Relaxed structures: Im-3m Ta(100) on I4/mcm Fe2B(001)

5 cells of Ta(100) on 2 of Fe2B(001), with [012] along [1-10]; the film is strained by −2.5% and −2.5% in the plane and +3.5% along its normal. The learned potential PET-MAD placed the film on the substrate, for up to three pairs of terminations. DFT then relaxed up to 6 Å on each side of the interface, with the rest of the substrate held and the rest of the film rigid, and the same atoms of each slab alone.

The interface (B24Fe48Ta35), relaxed in r2SCAN+rVV10:
107
Lattice="5.0809 5.0809 0 -5.0809 5.0809 0 0 0 38.4" pbc="T T F"
Fe -0.849 1.692 7.612
Fe 0.849 3.389 7.612
Fe -1.692 4.232 7.612
Fe 3.389 4.232 7.612
Fe -3.389 5.93 7.612
Fe 1.692 5.93 7.612
Fe -0.849 6.773 7.612
Fe 0.849 8.47 7.612
B 0 0 8.668
B -2.54 2.54 8.668
B 2.54 2.54 8.668
B 0 5.081 8.668
Fe 0.849 1.692 9.724
Fe -0.849 3.389 9.724
Fe -3.389 4.232 9.724
Fe 1.692 4.232 9.724
Fe -1.692 5.93 9.724
Fe 3.389 5.93 9.724
Fe 0.849 6.773 9.724
Fe -0.849 8.47 9.724
B 0 0 10.781
B -2.54 2.54 10.781
B 2.54 2.541 10.781
B 0 5.081 10.781
Fe -0.849 1.692 11.837
Fe 0.849 3.389 11.837
Fe -1.692 4.232 11.837
Fe 3.389 4.232 11.837
Fe -3.389 5.93 11.837
Fe 1.692 5.93 11.837
Fe -0.849 6.773 11.837
Fe 0.849 8.47 11.837
B 0 0 12.894
B -2.54 2.54 12.894
B 2.54 2.541 12.894
B 0 5.081 12.894
Fe 0.849 1.692 13.95
Fe -0.849 3.389 13.95
Fe -3.389 4.232 13.95
Fe 1.692 4.232 13.95
Fe -1.692 5.93 13.95
Fe 3.389 5.93 13.95
Fe 0.849 6.773 13.95
Fe -0.849 8.47 13.95
B 0 0 15.041
B -2.54 2.541 14.972
B 2.54 2.54 14.972
B 0 5.081 15.031
Fe -0.866 1.724 16.056
Fe 0.858 3.378 16.08
Fe -1.703 4.222 16.081
Fe 3.357 4.215 16.056
Fe -3.357 5.946 16.056
Fe 1.702 5.94 16.08
Fe -0.859 6.783 16.08
Fe 0.866 8.438 16.056
B 0 0 16.949
B 0 5.081 17.021
B -2.54 2.541 17.162
B 2.54 2.54 17.162
Fe 0.886 1.675 18.207
Fe -0.788 3.451 18.245
Fe -3.406 4.195 18.207
Fe 1.63 4.292 18.245
Fe -1.629 5.87 18.246
Fe 3.405 5.967 18.205
Fe 0.79 6.71 18.245
Fe -0.886 8.486 18.205
B 5.079 5.08 18.662
B -2.54 2.541 18.988
B 2.541 2.54 18.988
B 0.003 5.082 19.744
Ta 0.972 3.047 20.585
Ta -2.034 4.115 20.583
Ta 2.041 6.048 20.582
Ta -0.961 7.121 20.581
Ta 0.01 0.01 20.798
Ta -1.036 2.064 22.433
Ta 3.028 4.045 22.431
Ta 0.005 5.085 22.356
Ta -3.014 6.127 22.432
Ta 1.046 8.106 22.43
Ta 0.006 0.005 24.096
Ta 1.016 3.059 24.102
Ta -2.022 4.075 24.102
Ta 2.032 6.096 24.102
Ta -1.005 7.113 24.101
Ta -1.011 2.037 25.819
Ta 3.054 4.069 25.819
Ta 0.005 5.085 25.819
Ta -3.043 6.102 25.819
Ta 1.022 8.134 25.819
Ta 0.003 0.003 27.544
Ta 1.019 3.052 27.544
Ta -2.03 4.068 27.544
Ta 2.035 6.101 27.544
Ta -1.013 7.117 27.544
Ta -1.015 2.035 29.249
Ta 3.049 4.068 29.249
Ta 0.001 5.084 29.249
Ta -3.048 6.1 29.249
Ta 1.017 8.132 29.249
Ta 0 0.004 30.769
Ta 1.016 3.053 30.769
Ta -2.033 4.069 30.769
Ta 2.032 6.101 30.769
Ta -1.017 7.118 30.769

The strained slab of Im-3m Ta(100) alone (Ta35), relaxed in r2SCAN+rVV10:
35
Lattice="5.0809 5.0809 0 -5.0809 5.0809 0 0 0 23.04" pbc="T T F"
Ta 0.006 0.011 6.56
Ta 1.023 3.06 6.56
Ta -2.026 4.076 6.56
Ta 2.039 6.109 6.56
Ta -1.01 7.125 6.56
Ta -1.009 2.044 8.074
Ta 3.056 4.076 8.074
Ta 0.007 5.092 8.074
Ta -3.041 6.109 8.074
Ta 1.024 8.141 8.074
Ta 0.008 0.011 9.757
Ta 1.024 3.06 9.757
Ta -2.024 4.076 9.757
Ta 2.041 6.109 9.757
Ta -1.008 7.125 9.757
Ta -1.008 2.044 11.517
Ta 3.057 4.076 11.517
Ta 0.009 5.092 11.517
Ta -3.04 6.108 11.517
Ta 1.025 8.141 11.517
Ta 0.006 0.01 13.242
Ta 1.022 3.058 13.242
Ta -2.026 4.075 13.242
Ta 2.038 6.107 13.242
Ta -1.01 7.123 13.242
Ta -1.012 2.042 14.947
Ta 3.053 4.074 14.947
Ta 0.004 5.09 14.947
Ta -3.045 6.106 14.947
Ta 1.02 8.139 14.947
Ta 0.003 0.011 16.467
Ta 1.019 3.059 16.467
Ta -2.03 4.076 16.467
Ta 2.035 6.108 16.467
Ta -1.014 7.124 16.467

The interface (B24Fe48Ta35), relaxed in r2SCAN+rVV10:
107
Lattice="5.0809 5.0809 0 -5.0809 5.0809 0 0 0 38.4" pbc="T T F"
B 0 0 7.279
B 0 5.081 7.279
Fe 0.849 1.692 8.335
Fe -0.849 3.389 8.335
Fe -3.389 4.232 8.335
Fe 1.692 4.232 8.335
Fe -1.692 5.93 8.335
Fe 3.389 5.93 8.335
Fe 0.849 6.773 8.335
Fe -0.849 8.47 8.335
B 0 0 9.392
B -2.54 2.54 9.392
B 2.54 2.541 9.392
B 0 5.081 9.392
Fe -0.849 1.692 10.448
Fe 0.849 3.389 10.448
Fe -1.692 4.232 10.448
Fe 3.389 4.232 10.448
Fe -3.389 5.93 10.448
Fe 1.692 5.93 10.448
Fe -0.849 6.773 10.448
Fe 0.849 8.47 10.448
B 0 0 11.505
B -2.54 2.54 11.505
B 2.54 2.541 11.505
B 0 5.081 11.505
Fe 0.849 1.692 12.561
Fe -0.849 3.389 12.561
Fe -3.389 4.232 12.561
Fe 1.692 4.232 12.561
Fe -1.692 5.93 12.561
Fe 3.389 5.93 12.561
Fe 0.849 6.773 12.561
Fe -0.849 8.47 12.561
B 0 0 13.618
B -2.54 2.54 13.618
B 2.54 2.541 13.618
B 0 5.081 13.618
Fe -0.841 1.685 14.675
Fe 0.839 3.386 14.666
Fe -1.695 4.242 14.666
Fe 3.396 4.24 14.675
Fe -3.396 5.922 14.675
Fe 1.695 5.92 14.666
Fe -0.839 6.776 14.666
Fe 0.841 8.477 14.675
B -2.54 2.54 15.705
B 2.541 2.541 15.704
B 0 0 15.787
B 0 5.081 15.762
Fe 0.853 1.714 16.788
Fe -0.852 3.374 16.77
Fe -3.367 4.228 16.788
Fe 1.707 4.229 16.77
Fe -1.707 5.933 16.77
Fe 3.367 5.934 16.788
Fe 0.852 6.788 16.77
Fe -0.853 8.448 16.788
B 0 5.081 17.735
B 0 0 17.782
B -2.54 2.54 17.855
B 2.541 2.541 17.855
Fe -0.783 1.65 18.914
Fe 0.875 3.49 18.922
Fe -1.59 4.206 18.922
Fe 3.432 4.298 18.914
Fe -3.431 5.864 18.914
Fe 1.59 5.955 18.923
Fe -0.875 6.671 18.923
Fe 0.783 8.512 18.914
B -2.541 2.54 19.652
B 2.541 2.541 19.652
Ta 0.002 5.079 21.034
Ta 0.826 1.997 21.148
Ta -3.079 4.257 21.147
Ta 3.085 5.904 21.147
Ta -0.822 8.162 21.147
Ta -1.054 3.076 22.887
Ta 2.007 4.022 22.886
Ta -2 6.137 22.887
Ta 1.061 7.083 22.886
Ta -5.078 5.079 22.971
Ta 1.01 2.05 24.587
Ta -3.025 4.072 24.587
Ta 0.004 5.079 24.598
Ta 3.032 6.085 24.587
Ta -1.003 8.107 24.587
Ta -1.013 3.046 26.303
Ta 2.035 4.062 26.303
Ta -5.078 5.078 26.303
Ta -2.029 6.094 26.303
Ta 1.019 7.111 26.303
Ta 1.018 2.027 28.028
Ta -3.047 4.059 28.028
Ta 0.002 5.076 28.028
Ta 3.05 6.092 28.028
Ta -1.015 8.124 28.028
Ta -1.015 3.041 29.733
Ta 2.034 4.058 29.733
Ta -2.031 6.09 29.733
Ta 1.017 7.106 29.733
Ta 0.001 10.155 29.733
Ta 1.019 2.024 31.253
Ta -3.046 4.056 31.253
Ta 0.003 5.072 31.253
Ta 3.051 6.089 31.253
Ta -1.014 8.121 31.253

The interface (B24Fe48Ta35), relaxed in r2SCAN+rVV10:
107
Lattice="5.0809 5.0809 0 -5.0809 5.0809 0 0 0 38.4" pbc="T T F"
B 0 0 7.336
B -2.54 2.54 7.336
B 2.54 2.54 7.336
B 0 5.081 7.336
Fe 0.849 1.692 8.392
Fe -0.849 3.389 8.392
Fe -3.389 4.232 8.392
Fe 1.692 4.232 8.392
Fe -1.692 5.93 8.392
Fe 3.389 5.93 8.392
Fe 0.849 6.773 8.392
Fe -0.849 8.47 8.392
B 0 0 9.449
B -2.54 2.54 9.449
B 2.54 2.541 9.449
B 0 5.081 9.449
Fe -0.849 1.692 10.505
Fe 0.849 3.389 10.505
Fe -1.692 4.232 10.505
Fe 3.389 4.232 10.505
Fe -3.389 5.93 10.505
Fe 1.692 5.93 10.505
Fe -0.849 6.773 10.505
Fe 0.849 8.47 10.505
B 0 0 11.562
B -2.54 2.54 11.562
B 2.54 2.541 11.562
B 0 5.081 11.562
Fe 0.849 1.692 12.618
Fe -0.849 3.389 12.618
Fe -3.389 4.232 12.618
Fe 1.692 4.232 12.618
Fe -1.692 5.93 12.618
Fe 3.389 5.93 12.618
Fe 0.849 6.773 12.618
Fe -0.849 8.47 12.618
B 0 0 13.675
B -2.54 2.54 13.675
B 2.54 2.541 13.675
B 0 5.081 13.675
Fe -0.864 1.713 14.734
Fe 0.863 3.368 14.734
Fe -1.713 4.225 14.73
Fe 3.374 4.221 14.739
Fe -3.368 5.937 14.73
Fe 1.707 5.941 14.739
Fe -0.855 6.79 14.74
Fe 0.855 8.453 14.74
B -0.002 0.004 15.68
B 0.002 5.078 15.68
B -2.518 7.616 15.883
B 2.518 7.627 15.883
Fe 0.828 1.66 16.838
Fe -0.829 3.421 16.838
Fe 1.66 4.264 16.836
Fe 3.422 5.899 16.836
Fe -3.455 4.29 16.878
Fe -1.627 5.873 16.878
Fe 0.785 6.717 16.877
Fe -0.785 8.527 16.878
B -2.443 7.603 17.821
B 2.443 7.641 17.821
B -0.055 0.115 18.199
B 0.055 4.968 18.196
Fe -0.979 1.879 18.895
Fe 0.978 3.203 18.893
Fe -1.723 4.149 18.952
Fe 3.323 4.247 18.957
Fe 1.758 5.915 18.955
Fe -3.357 6.015 18.953
Fe -0.812 6.679 19.073
Fe 0.813 8.565 19.073
Ta -0.351 0.655 20.878
Ta 0.353 4.424 20.878
Ta -2.54 5.08 21.149
Ta 1.554 7.213 21.063
Ta -1.553 8.028 21.063
Ta 2.542 5.08 22.633
Ta 1.438 2.073 22.704
Ta -1.436 3.006 22.704
Ta -0.517 6.129 22.842
Ta 0.519 9.112 22.842
Ta -0.503 1.018 24.422
Ta 0.507 4.06 24.422
Ta 1.561 7.094 24.442
Ta -1.558 8.147 24.442
Ta -2.539 5.08 24.468
Ta 1.526 2.031 26.157
Ta -1.523 3.047 26.157
Ta 2.542 5.079 26.157
Ta -0.507 6.095 26.157
Ta 0.509 9.144 26.157
Ta -0.51 1.013 27.882
Ta 0.507 4.062 27.882
Ta -2.542 5.078 27.882
Ta 1.523 7.11 27.882
Ta -1.526 8.126 27.882
Ta 1.521 2.029 29.587
Ta -1.528 3.045 29.587
Ta 2.537 5.077 29.587
Ta -0.511 6.094 29.587
Ta 0.505 9.142 29.587
Ta -0.513 1.014 31.107
Ta 0.503 4.063 31.107
Ta -2.545 5.079 31.107
Ta 1.52 7.111 31.107
Ta -1.529 8.127 31.107
